Relaxed point defects in CuGa2AsSe2 (I-4m2)

Each is one defect in a periodic cell, named by the atoms that it adds and removes. Nearby atoms may have rearranged, and its site needn't be the most stable one. Unless it was free, the lattice is the bulk crystal's, which may come from another functional.

Cu in place of one As atom (As8Cu10Ga18Se18, charge -4), loosely relaxed in r2SCAN:
54
Lattice="11.889 0 0 0 11.889 0 5.9445 5.9445 8.4607" pbc="T T T"
Cu 7.97 3.926 0.016
Cu 3.912 3.896 0.082
Cu 11.838 3.997 0.052
Cu 3.899 11.89 0.062
Cu 11.828 11.877 0.069
Se 5.964 3.963 1.343
Se 1.999 7.942 1.339
Se 5.952 7.923 1.283
Se 5.951 11.882 1.34
Se 1.951 3.974 1.379
Se 9.915 7.954 1.378
Se 1.953 11.919 1.403
Se 9.878 11.909 1.438
Se 9.912 3.975 1.457
Ga 13.784 5.947 2.771
Ga 5.917 5.956 2.783
Ga 9.935 5.958 2.819
Ga 5.911 9.882 2.782
Ga 9.93 9.933 2.827
Ga 13.774 9.916 2.785
Ga 5.969 13.862 2.877
Ga 10.571 13.848 3.165
Ga 13.285 13.842 3.167
As 3.892 13.866 4.123
As 3.93 5.931 4.196
As 7.897 5.947 4.213
As 3.928 9.92 4.206
As 7.891 9.902 4.218
As 8.054 13.86 4.154
As 11.873 5.877 4.274
As 11.864 9.992 4.3
Ga 12.339 12.39 5.106
Ga 12.281 15.325 5.069
Ga 7.88 7.919 5.646
Ga 11.867 7.92 5.58
Ga 15.83 7.921 5.613
Ga 7.886 11.929 5.633
Ga 3.983 11.952 5.618
Ga 3.974 15.785 5.617
Ga 7.881 15.8 5.632
Cu 10.577 13.858 5.851
Se 9.839 11.822 7.036
Se 13.922 15.858 7.049
Se 9.886 7.927 7.096
Se 13.86 7.924 7.088
Se 5.903 7.961 7.118
Se 5.925 11.916 7.086
Se 13.949 11.868 7.077
Se 5.922 15.901 7.084
Se 9.82 15.917 7.058
Cu 9.854 13.845 8.331
Cu 13.905 13.856 8.391
Cu 17.815 13.887 8.449
Cu 13.883 17.784 8.443

Cu in place of one As atom (As8Cu10Ga18Se18, charge -1, atomic moments summing to 0.7 μB), loosely relaxed in r2SCAN:
54
Lattice="11.889 0 0 0 11.889 0 5.9445 5.9445 8.4607" pbc="T T T"
Cu 4.026 3.925 0.005
Cu 7.984 7.902 0.041
Cu 3.922 7.935 0.054
Se 2.018 4.041 1.246
Se 9.929 11.794 1.277
Se 2.022 11.859 1.262
Se 9.956 3.927 1.358
Se 5.998 3.959 1.371
Se 1.958 7.936 1.421
Se 5.972 7.92 1.369
Se 9.968 7.872 1.412
Se 5.976 11.907 1.38
Ga 13.588 2.008 2.634
Ga 5.943 5.934 2.831
Ga 13.82 5.912 2.83
Ga 5.933 9.901 2.819
Ga 9.932 9.877 2.824
Ga 13.817 9.958 2.812
Ga 10.163 13.703 2.767
Ga 9.956 5.88 2.863
Ga 5.943 13.872 2.869
As 3.839 13.875 4.132
As 3.949 5.926 4.227
As 7.937 5.917 4.238
As 3.939 9.916 4.217
As 7.924 9.904 4.227
As 8.047 13.849 4.167
Cu 11.957 13.936 4.228
As 11.897 5.817 4.323
As 11.871 10.027 4.288
Ga 3.957 7.92 5.623
Ga 7.924 7.913 5.635
Ga 11.895 7.922 5.584
Ga 7.9 11.91 5.632
Ga 15.79 11.934 5.593
Ga 7.98 15.795 5.643
Ga 15.822 15.798 5.626
Ga 11.725 12.143 5.689
Ga 11.919 15.567 5.821
Se 5.894 11.944 7.042
Se 5.958 15.826 7.033
Se 5.943 7.95 7.084
Se 9.93 7.955 7.074
Se 13.871 7.977 7.083
Se 13.837 11.933 7.098
Se 9.816 11.907 7.18
Se 9.881 15.89 7.193
Se 13.951 15.885 7.21
Cu 5.924 9.961 8.414
Cu 5.955 17.79 8.401
Cu 9.972 6.006 8.458
Cu 13.837 6.004 8.451
Cu 13.91 9.942 8.458
Cu 5.95 13.872 8.457

Cu in place of one As atom (As8Cu10Ga18Se18, charge -3, atomic moments summing to 0.7 μB), loosely relaxed in r2SCAN:
54
Lattice="11.889 0 0 0 11.889 0 5.9445 5.9445 8.4607" pbc="T T T"
Cu 11.845 4.008 0.042
Cu 3.912 3.89 0.093
Cu 3.898 11.905 0.067
Cu 11.842 11.886 0.072
Se 5.981 3.97 1.338
Se 2.008 7.933 1.333
Se 5.962 7.921 1.285
Se 5.955 11.891 1.341
Se 9.934 3.943 1.449
Se 1.947 3.957 1.39
Se 9.916 7.922 1.377
Se 1.959 11.932 1.412
Se 9.878 11.893 1.427
Ga 9.94 5.934 2.831
Ga 5.923 5.96 2.788
Ga 13.797 5.951 2.777
Ga 5.92 9.881 2.776
Ga 9.921 9.907 2.819
Ga 13.798 9.913 2.771
Ga 5.962 13.864 2.86
Ga 10.507 13.755 3.162
Ga 13.336 13.876 3.154
As 3.903 13.868 4.143
As 3.934 5.936 4.198
As 7.905 5.944 4.215
As 3.938 9.913 4.196
As 7.894 9.898 4.215
As 8.037 13.859 4.176
As 11.887 5.874 4.279
As 11.875 9.971 4.266
Ga 12.181 12.358 5.075
Ga 12.274 15.339 5.12
Ga 3.96 7.924 5.611
Ga 7.888 7.917 5.643
Ga 11.874 7.917 5.605
Ga 3.989 11.937 5.604
Ga 7.883 11.912 5.64
Ga 3.985 15.798 5.624
Ga 7.872 15.813 5.645
Cu 10.52 13.89 5.848
Se 9.847 11.82 7.047
Se 13.903 11.908 7.016
Se 9.892 7.932 7.099
Se 13.877 7.948 7.09
Se 5.918 7.96 7.117
Se 5.92 11.919 7.092
Se 5.92 15.899 7.101
Se 9.81 15.933 7.072
Se 13.936 15.869 7.065
Cu 9.867 13.851 8.336
Cu 13.919 13.852 8.384
Cu 13.869 17.809 8.434
Cu 13.924 9.925 8.455
Cu 17.821 13.892 8.456

Cu in place of one Ga atom (As9Cu10Ga17Se18, charge -2), relaxed in r2SCAN:
54
Lattice="11.889 0 0 0 11.889 0 5.9445 5.9445 8.4607" pbc="T T T"
Cu 11.885 7.911 0.004
Cu 11.877 11.879 0.014
Se 5.968 3.946 1.347
Se 2.013 3.96 1.346
Se 2.014 7.933 1.345
Se 5.961 7.928 1.339
Se 9.936 3.956 1.36
Se 9.918 7.935 1.358
Se 1.991 11.889 1.374
Se 5.952 11.878 1.36
Se 9.91 11.888 1.373
Ga 1.971 5.944 2.778
Ga 5.94 5.936 2.787
Ga 9.916 5.944 2.79
Ga 5.931 9.887 2.83
Ga 13.781 9.883 2.85
Ga 5.932 13.859 2.828
Ga 13.791 13.885 2.843
Ga 9.973 9.888 2.854
Ga 9.966 13.877 2.85
As 3.96 5.94 4.215
As 7.925 5.943 4.215
As 11.89 5.955 4.212
As 3.938 9.921 4.229
As 7.932 9.924 4.223
As 3.939 13.847 4.225
As 7.932 13.85 4.222
As 11.879 10.025 4.319
As 11.88 13.765 4.297
Ga 11.882 3.917 5.562
Ga 7.93 7.939 5.628
Ga 15.84 7.934 5.629
Ga 11.886 7.976 5.575
Ga 7.925 15.833 5.629
Ga 15.836 15.83 5.629
Ga 7.972 11.886 5.703
Cu 11.894 11.896 5.725
Ga 15.795 11.884 5.708
Se 5.946 7.936 7.087
Se 9.914 7.928 7.082
Se 13.867 7.928 7.084
Se 5.948 11.902 7.086
Se 9.92 11.893 7.088
Se 13.868 11.884 7.113
Se 5.942 15.868 7.088
Se 9.914 15.867 7.075
Se 13.858 15.858 7.077
Cu 9.899 9.907 8.425
Cu 13.89 9.898 8.449
Cu 9.901 13.847 8.418
Cu 13.867 13.839 8.433
Cu 5.951 9.904 8.456
Cu 9.885 17.818 8.455
Cu 13.86 17.813 8.45

Cu in place of one Ga atom (As9Cu10Ga17Se18, charge -1, atomic moments summing to 0.8 μB), relaxed in r2SCAN:
54
Lattice="11.889 0 0 0 11.889 0 5.9445 5.9445 8.4607" pbc="T T T"
Cu 0.003 7.92 0.001
Cu 11.878 11.886 0.011
Se 5.973 3.956 1.34
Se 2.013 7.925 1.344
Se 5.97 7.932 1.334
Se 5.952 11.884 1.35
Se 2.003 3.952 1.352
Se 9.936 3.953 1.36
Se 9.932 7.932 1.362
Se 1.99 11.882 1.367
Se 9.913 11.882 1.364
Ga 1.97 5.94 2.786
Ga 5.94 5.943 2.789
Ga 9.907 5.943 2.801
Ga 5.929 9.889 2.822
Ga 13.785 9.877 2.841
Ga 9.942 13.847 2.848
Ga 5.929 13.852 2.82
Ga 13.804 13.859 2.842
Ga 9.962 9.886 2.853
As 3.961 5.94 4.214
As 7.92 5.939 4.221
As 11.887 5.944 4.219
As 3.94 9.919 4.22
As 7.927 9.919 4.221
As 3.944 13.849 4.226
As 7.924 13.847 4.229
As 11.879 10.023 4.306
As 11.88 13.767 4.297
Ga 3.957 7.934 5.623
Ga 7.916 7.934 5.629
Ga 11.88 7.97 5.58
Ga 7.914 15.831 5.635
Ga 11.883 15.802 5.588
Ga 15.84 15.833 5.629
Ga 7.953 11.872 5.699
Cu 11.894 11.89 5.731
Ga 15.817 11.877 5.691
Se 5.941 7.938 7.091
Se 9.91 7.934 7.081
Se 13.87 7.942 7.081
Se 5.947 11.903 7.099
Se 9.92 11.899 7.085
Se 13.878 11.914 7.104
Se 5.937 15.872 7.093
Se 9.908 15.866 7.083
Se 13.866 15.869 7.088
Cu 13.86 5.939 8.449
Cu 9.896 9.906 8.433
Cu 13.899 9.919 8.439
Cu 9.907 13.845 8.42
Cu 13.895 13.854 8.436
Cu 5.948 9.908 8.459
Cu 9.884 17.821 8.453

Ga in place of one Se atom (As9Cu9Ga19Se17, charge +1), relaxed in r2SCAN:
54
Lattice="11.889 0 0 0 11.889 0 5.9445 5.9445 8.4607" pbc="T T T"
Cu 11.876 0.02 0.025
Cu 3.96 0.075 0.028
Cu 7.911 0.067 0.036
Cu 0.003 3.946 0.004
Cu 3.963 3.915 0.021
Cu 7.937 3.924 0.02
Cu 11.899 7.909 0.062
Ga 5.98 7.927 1.214
Se 5.966 3.818 1.341
Se 2.002 3.949 1.367
Se 9.936 3.95 1.366
Se 2.06 7.937 1.399
Se 9.889 7.937 1.401
Se 1.992 11.906 1.375
Se 9.917 11.907 1.376
Se 5.947 11.987 1.373
Ga 5.944 5.822 2.644
Ga 5.913 9.916 2.661
Ga 2.012 5.899 2.839
Ga 9.897 5.897 2.841
Ga 1.993 13.868 2.836
Ga 9.896 13.871 2.835
Ga 9.872 9.948 2.859
Ga 13.893 9.946 2.856
Ga 5.941 13.842 2.89
As 4.022 5.922 4.201
As 7.882 5.933 4.194
As 11.899 5.948 4.226
As 4.01 9.918 4.216
As 7.865 9.912 4.209
As 11.887 9.903 4.233
As 11.89 13.871 4.244
As 3.954 13.859 4.287
As 7.936 13.866 4.282
Ga 11.872 3.963 5.636
Ga 3.979 7.92 5.606
Ga 7.883 7.924 5.611
Ga 11.897 11.883 5.646
Ga 11.884 7.923 5.653
Ga 15.866 11.847 5.672
Ga 7.908 11.855 5.66
Ga 7.869 15.849 5.668
Ga 15.854 15.844 5.678
Se 5.938 7.94 7.1
Se 9.879 7.949 7.061
Se 13.893 7.943 7.067
Se 5.957 11.91 7.141
Se 9.937 11.856 7.121
Se 13.865 11.862 7.116
Se 9.915 15.945 7.137
Se 5.93 15.875 7.159
Se 13.823 15.932 7.152
Cu 9.765 13.888 8.274
Cu 14.022 13.881 8.326

Ga in place of one Se atom (As9Cu9Ga19Se17, charge -1), loosely relaxed in r2SCAN:
54
Lattice="11.889 0 0 0 11.889 0 5.9445 5.9445 8.4607" pbc="T T T"
Cu 11.886 3.925 0.022
Cu 11.88 11.88 0.024
Cu 3.96 0.077 0.05
Cu 7.904 0.072 0.055
Cu 3.971 3.907 0.067
Cu 7.893 3.963 0.059
Cu 11.916 7.894 0.056
Ga 6.044 7.816 0.998
Se 5.946 3.863 1.423
Se 1.994 3.952 1.396
Se 9.922 3.954 1.385
Se 2.08 7.931 1.397
Se 9.894 7.942 1.363
Se 1.993 11.902 1.397
Se 5.948 11.921 1.39
Se 9.925 11.903 1.393
Ga 5.801 6.03 2.632
Ga 5.921 9.709 2.589
Ga 9.839 5.936 2.839
Ga 13.885 5.919 2.867
Ga 2.032 9.923 2.874
Ga 9.886 9.918 2.862
Ga 5.947 13.819 2.853
Ga 9.906 13.871 2.859
Ga 13.903 13.868 2.87
As 7.82 5.94 4.18
As 11.86 5.977 4.222
As 4.047 9.891 4.208
As 7.865 9.888 4.189
As 11.903 9.923 4.248
As 3.977 5.905 4.254
As 3.983 13.832 4.296
As 7.935 13.844 4.285
As 11.904 13.88 4.275
Ga 7.892 3.987 5.628
Ga 11.915 3.997 5.647
Ga 3.953 7.916 5.622
Ga 7.904 7.911 5.606
Ga 11.888 7.942 5.672
Ga 7.914 11.819 5.655
Ga 15.849 11.797 5.673
Ga 11.926 11.896 5.697
Ga 3.982 15.844 5.657
Se 5.939 7.922 7.104
Se 9.882 7.96 7.079
Se 13.878 7.982 7.104
Se 9.932 11.846 7.127
Se 5.965 11.883 7.142
Se 13.898 11.915 7.149
Se 5.96 15.851 7.142
Se 9.914 15.978 7.089
Se 13.903 15.986 7.081
Cu 9.717 13.917 8.193
Cu 13.986 13.974 8.3

Ga in place of one Se atom (As9Cu9Ga19Se17, charge -3), loosely relaxed in r2SCAN:
54
Lattice="11.889 0 0 0 11.889 0 5.9445 5.9445 8.4607" pbc="T T T"
Cu 3.966 0.103 0.025
Cu 0.011 3.909 0.005
Cu 3.963 3.993 0.049
Cu 7.907 4.075 0.03
Cu 7.836 8.451 0.45
Ga 5.699 7.471 0.842
Se 6.008 11.885 1.279
Se 5.952 3.788 1.41
Se 1.993 3.945 1.405
Se 9.943 3.988 1.402
Se 1.865 7.925 1.396
Se 2.005 11.906 1.387
Se 9.962 11.913 1.41
Se 9.985 7.99 1.463
Ga 6.252 9.485 2.153
Ga 5.975 5.944 2.657
Ga 2.044 5.941 2.844
Ga 5.853 13.735 2.84
Ga 9.912 5.968 2.88
Ga 2.183 9.89 2.86
Ga 9.877 13.887 2.87
Ga 13.898 13.86 2.894
Ga 10.016 9.96 2.97
As 4.36 9.796 3.91
As 7.895 9.85 4.127
As 4.044 5.84 4.207
As 7.904 5.913 4.234
As 7.867 13.81 4.244
As 11.933 6 4.263
As 12.055 10.042 4.331
As 3.928 13.681 4.341
As 11.872 13.911 4.298
Ga 4.079 7.934 5.457
Ga 7.979 7.931 5.598
Ga 7.819 11.76 5.606
Ga 3.947 15.754 5.607
Ga 7.894 15.821 5.617
Ga 11.888 4.025 5.693
Ga 11.978 8.011 5.669
Ga 15.502 11.461 5.774
Ga 11.837 11.991 5.854
Se 14.025 8.092 7.035
Se 5.997 7.905 7.068
Se 9.963 8.01 7.083
Se 5.882 11.815 7.069
Se 9.738 11.923 7.107
Se 5.934 15.832 7.099
Se 9.859 15.991 7.071
Se 13.901 16.004 7.106
Se 13.553 12.272 7.57
Cu 9.63 13.989 8.349
Cu 13.926 6.124 8.425
Cu 17.748 13.775 8.377
Cu 5.952 17.804 8.46

Ga in place of one Se atom (As9Cu9Ga19Se17, charge -2, atomic moments summing to 0.6 μB), loosely relaxed in r2SCAN:
54
Lattice="11.889 0 0 0 11.889 0 5.9445 5.9445 8.4607" pbc="T T T"
Cu 3.978 0.069 0.022
Cu 0.017 3.912 0.006
Cu 7.908 4.093 0.012
Cu 3.969 3.93 0.053
Cu 7.813 8.474 0.414
Ga 5.749 7.493 0.916
Se 6.016 11.896 1.291
Se 5.956 3.775 1.401
Se 1.997 3.93 1.395
Se 9.937 3.997 1.379
Se 1.933 7.914 1.4
Se 9.959 8.016 1.439
Se 2.014 11.9 1.375
Se 9.969 11.928 1.396
Ga 6.258 9.555 2.244
Ga 5.843 5.87 2.683
Ga 1.999 5.908 2.844
Ga 9.872 5.974 2.849
Ga 9.887 2.011 2.852
Ga 2.189 9.903 2.856
Ga 10.041 9.983 2.945
Ga 5.873 13.734 2.862
Ga 13.906 13.852 2.884
As 4.337 9.811 3.966
As 7.942 9.884 4.14
As 3.974 5.828 4.246
As 7.85 5.93 4.191
As 11.886 6.006 4.246
As 12.067 10.026 4.315
As 3.935 13.683 4.34
As 7.893 13.827 4.253
As 11.88 13.909 4.281
Ga 4.065 7.932 5.485
Ga 7.879 3.955 5.612
Ga 7.955 7.932 5.586
Ga 7.819 11.801 5.623
Ga 15.83 15.734 5.631
Ga 11.885 4.022 5.668
Ga 11.963 8.006 5.666
Ga 15.546 11.497 5.8
Ga 11.876 11.987 5.818
Se 14.001 8.098 7.04
Se 5.991 7.914 7.07
Se 9.936 7.97 7.064
Se 5.91 11.839 7.101
Se 9.797 11.849 7.095
Se 5.936 15.838 7.108
Se 9.87 15.949 7.086
Se 13.882 16.033 7.098
Se 13.586 12.278 7.535
Cu 9.627 13.901 8.267
Cu 13.931 6.137 8.438
Cu 17.786 13.796 8.423
Cu 5.961 17.812 8.454

Ga in place of one Cu atom (As9Cu8Ga19Se18, charge +2), loosely relaxed in r2SCAN:
54
Lattice="11.889 0 0 0 11.889 0 5.9445 5.9445 8.4607" pbc="T T T"
Cu 11.887 3.987 0.04
Cu 11.889 7.887 0.031
Se 2.013 3.981 1.344
Se 5.962 3.966 1.347
Se 9.911 3.976 1.347
Se 2.013 7.914 1.334
Se 5.961 7.923 1.346
Se 9.911 7.916 1.337
Se 2.028 11.893 1.355
Se 5.948 11.884 1.353
Se 9.879 11.895 1.365
Ga 5.938 1.988 2.784
Ga 9.914 2.061 2.846
Ga 13.853 2.06 2.839
Ga 1.975 5.947 2.806
Ga 5.947 5.942 2.786
Ga 9.923 5.946 2.804
Ga 9.908 9.82 2.842
Ga 13.853 9.821 2.838
Ga 5.934 9.885 2.796
As 3.97 5.943 4.21
As 7.931 5.945 4.207
As 11.893 5.952 4.225
As 3.963 9.909 4.224
As 7.911 9.915 4.233
As 11.883 9.915 4.24
As 3.969 13.855 4.219
As 7.909 13.855 4.227
As 11.886 13.875 4.246
Ga 8.002 3.972 5.606
Ga 11.889 3.981 5.645
Ga 15.763 3.966 5.607
Ga 7.999 7.912 5.613
Ga 11.89 7.921 5.645
Ga 15.765 7.912 5.614
Ga 7.932 11.883 5.668
Ga 11.882 11.89 5.666
Ga 15.825 11.879 5.655
Se 5.945 7.977 7.098
Se 9.922 7.96 7.104
Se 13.857 7.955 7.117
Se 5.937 11.897 7.097
Se 9.908 11.908 7.105
Se 13.864 11.905 7.105
Se 5.947 15.826 7.086
Se 9.92 15.86 7.102
Se 13.859 15.857 7.113
Cu 9.921 5.947 8.412
Cu 13.83 5.943 8.422
Ga 5.945 5.947 8.455
Cu 9.916 9.917 8.456
Cu 13.857 9.916 8.457
Cu 9.918 13.862 8.452
Cu 13.855 13.856 8.455

Ga in place of one Cu atom (As9Cu8Ga19Se18, charge +1, atomic moments summing to 0.7 μB), relaxed in r2SCAN:
54
Lattice="11.889 0 0 0 11.889 0 5.9445 5.9445 8.4607" pbc="T T T"
Cu 11.885 3.978 0.008
Cu 11.883 7.896 0.038
Se 2 3.968 1.344
Se 9.918 3.971 1.343
Se 2.007 7.911 1.343
Se 9.906 7.909 1.344
Se 5.958 3.972 1.354
Se 5.954 7.921 1.353
Se 2.064 11.872 1.429
Se 5.965 11.89 1.359
Se 9.868 11.879 1.375
Ga 5.935 1.989 2.795
Ga 9.914 2.037 2.831
Ga 13.874 2.04 2.832
Ga 1.974 5.936 2.793
Ga 5.929 5.942 2.81
Ga 9.917 5.935 2.808
Ga 2.008 9.825 2.844
Ga 9.912 9.829 2.841
Ga 5.936 9.891 2.801
As 11.892 5.95 4.225
As 3.946 5.958 4.224
As 7.927 5.95 4.216
As 3.97 9.915 4.226
As 7.92 9.915 4.221
As 11.9 9.891 4.228
As 3.968 13.868 4.23
As 7.916 13.863 4.225
As 11.892 13.874 4.234
Ga 7.98 3.972 5.62
Ga 11.876 3.975 5.643
Ga 15.773 3.97 5.61
Ga 7.981 7.932 5.617
Ga 15.769 7.953 5.609
Ga 11.883 11.876 5.641
Ga 15.831 11.883 5.649
Ga 11.875 7.919 5.658
Ga 7.932 11.883 5.656
Se 5.926 8.011 7.025
Se 9.908 7.946 7.108
Se 13.852 7.951 7.107
Se 5.942 11.911 7.091
Se 9.915 11.904 7.098
Se 13.862 11.9 7.099
Se 5.933 15.816 7.077
Se 9.913 15.866 7.108
Se 13.851 15.853 7.106
Cu 9.918 5.943 8.445
Cu 13.838 5.939 8.413
Ga 5.999 6.001 8.458
Cu 9.909 9.911 8.456
Cu 13.855 9.909 8.456
Cu 9.91 13.859 8.454
Cu 13.848 13.85 8.455

Se in place of one As atom (As24Cu25Ga50Se51, charge +1), relaxed in r2SCAN:
150
Lattice="-9.9075 -9.9075 -8.4607 -9.9075 9.9075 -8.4607 9.9075 -9.9075 -8.4607" pbc="T T T"
Ga -7.904 -11.898 -22.565
Ga -7.832 -7.925 -22.626
As -5.929 -11.901 -21.15
Se -9.905 -7.921 -21.151
As -5.932 -7.922 -21.13
Ga -5.933 -9.925 -19.739
Ga -13.879 -5.922 -19.736
Ga -5.931 -5.92 -19.739
Ga -9.903 -5.849 -19.674
Se -3.959 -13.873 -18.277
Se -7.92 -9.895 -18.275
Se -3.964 -9.91 -18.279
Se -11.89 -5.963 -18.276
Se -7.919 -5.964 -18.275
Se -3.963 -5.949 -18.279
Se -15.852 -1.986 -18.277
Se -11.885 -1.988 -18.276
Se -7.926 -1.988 -18.275
Se -3.959 -1.986 -18.277
Cu -3.969 -11.894 -16.921
Cu -0.006 -11.892 -16.921
Cu -7.932 -7.934 -16.892
Cu -3.966 -7.933 -16.92
Cu -0.007 -7.933 -16.921
Cu -11.894 -3.973 -16.921
Cu -7.934 -3.975 -16.92
Cu -3.969 -3.97 -16.92
Cu -0.007 -3.973 -16.921
Cu -15.862 -0.006 -16.922
Cu -11.895 -0.006 -16.921
Cu -7.933 -0.006 -16.92
Cu -3.967 -0.006 -16.923
Se -1.97 -15.849 -15.565
Se -5.947 -11.886 -15.564
Se -1.984 -11.89 -15.563
Se -5.941 -7.926 -15.56
Se -1.984 -7.926 -15.562
Se -13.874 -3.965 -15.565
Se -9.912 -3.963 -15.563
Se -5.948 -3.967 -15.566
Se -1.985 -3.96 -15.561
Se -17.851 -0.003 -15.567
Se -13.877 0.001 -15.565
Se -9.911 -0.002 -15.563
Se -5.945 0.001 -15.565
Se -1.972 -0.005 -15.568
Se -9.911 -7.925 -15.548
Ga -2.072 1.981 -14.168
Ga -1.999 -13.859 -14.105
Ga 2.005 -13.859 -14.104
Ga -5.944 -9.908 -14.106
Ga -1.98 -9.906 -14.105
Ga 1.984 -9.905 -14.105
Ga -13.868 -5.942 -14.105
Ga -9.906 -5.937 -14.101
Ga -5.944 -5.944 -14.105
Ga -1.98 -5.946 -14.105
Ga 1.984 -5.946 -14.105
Ga -13.858 -1.981 -14.114
Ga -9.906 -1.98 -14.109
Ga -5.955 -1.982 -14.115
Ga -1.999 -1.99 -14.102
Ga -13.86 1.983 -14.115
Ga -9.906 1.981 -14.113
Ga -5.952 1.982 -14.114
As -3.973 -13.856 -12.691
As 0.003 -13.859 -12.712
As 3.98 -13.853 -12.691
As -7.924 -9.906 -12.69
As -3.962 -9.905 -12.69
As 0.003 -9.906 -12.689
As 3.966 -9.903 -12.69
As -11.887 -5.945 -12.69
As -7.924 -5.944 -12.689
As -3.961 -5.946 -12.69
As 0.003 -5.945 -12.689
As 3.965 -5.947 -12.689
As -11.885 -1.98 -12.69
As -7.926 -1.98 -12.69
As -3.975 -1.993 -12.69
As 0.004 -1.991 -12.709
As -11.886 1.983 -12.692
As -7.925 1.984 -12.692
As -3.97 1.986 -12.671
Ga -7.922 -11.886 -11.275
Ga -3.96 -11.877 -11.267
Ga 0.003 -11.879 -11.266
Ga 3.965 -11.874 -11.266
Ga -7.917 -7.926 -11.277
Ga -3.96 -7.925 -11.271
Ga 0.001 -7.925 -11.268
Ga 3.964 -7.925 -11.27
Ga -11.888 -3.963 -11.276
Ga -7.923 -3.963 -11.275
Ga -3.961 -3.973 -11.267
Ga 0.002 -3.971 -11.266
Ga 3.966 -3.973 -11.267
Ga -11.886 0.001 -11.276
Ga -7.927 0.002 -11.276
Ga -3.97 -0.016 -11.278
Ga -11.886 3.966 -11.276
Ga -7.926 3.966 -11.276
Ga 0.003 -0.09 -11.214
Se -9.905 -7.929 -9.831
Se -5.943 -7.929 -9.818
Se -1.982 -7.929 -9.817
Se 1.983 -7.929 -9.817
Se 5.946 -7.928 -9.817
Se -9.906 -3.96 -9.821
Se -5.946 -3.966 -9.816
Se -1.979 -3.962 -9.815
Se 1.982 -3.962 -9.816
Se -9.907 -0.003 -9.819
Se -5.941 -0.003 -9.82
Se -1.983 0.012 -9.814
Se -9.906 3.959 -9.819
Se -5.942 3.958 -9.817
Se -9.905 7.917 -9.821
Cu -5.956 -5.951 -8.46
Cu -1.987 -5.951 -8.461
Cu 1.975 -5.95 -8.461
Cu -9.915 -5.95 -8.488
Cu 5.942 -5.95 -8.461
Cu -5.952 -1.987 -8.46
Cu -1.987 -1.984 -8.458
Cu 1.976 -1.984 -8.459
Cu -5.954 1.974 -8.46
Cu -5.952 5.937 -8.46
Cu -1.987 1.975 -8.431
Se -7.946 -5.941 -7.105
Se -3.97 -5.946 -7.106
Se -0.003 -5.944 -7.103
Se 3.963 -5.946 -7.105
Se -7.93 -1.983 -7.102
Se -3.968 -1.98 -7.103
Se -0.003 -1.981 -7.103
Se -7.93 1.982 -7.102
Se -3.973 1.982 -7.098
Se -7.931 5.946 -7.102
Ga -3.949 -3.963 -5.654
Ga 0.002 -3.964 -5.65
Ga 3.954 -3.963 -5.653
Ga -3.96 -0.001 -5.645
Ga 0.001 -0.006 -5.642
As -1.976 -3.96 -4.23
As 1.981 -3.96 -4.231
As -1.979 0.002 -4.229
Ga -1.98 -1.978 -2.814
Ga -1.985 1.982 -2.816
Cu -0.008 -0.005 -0.026
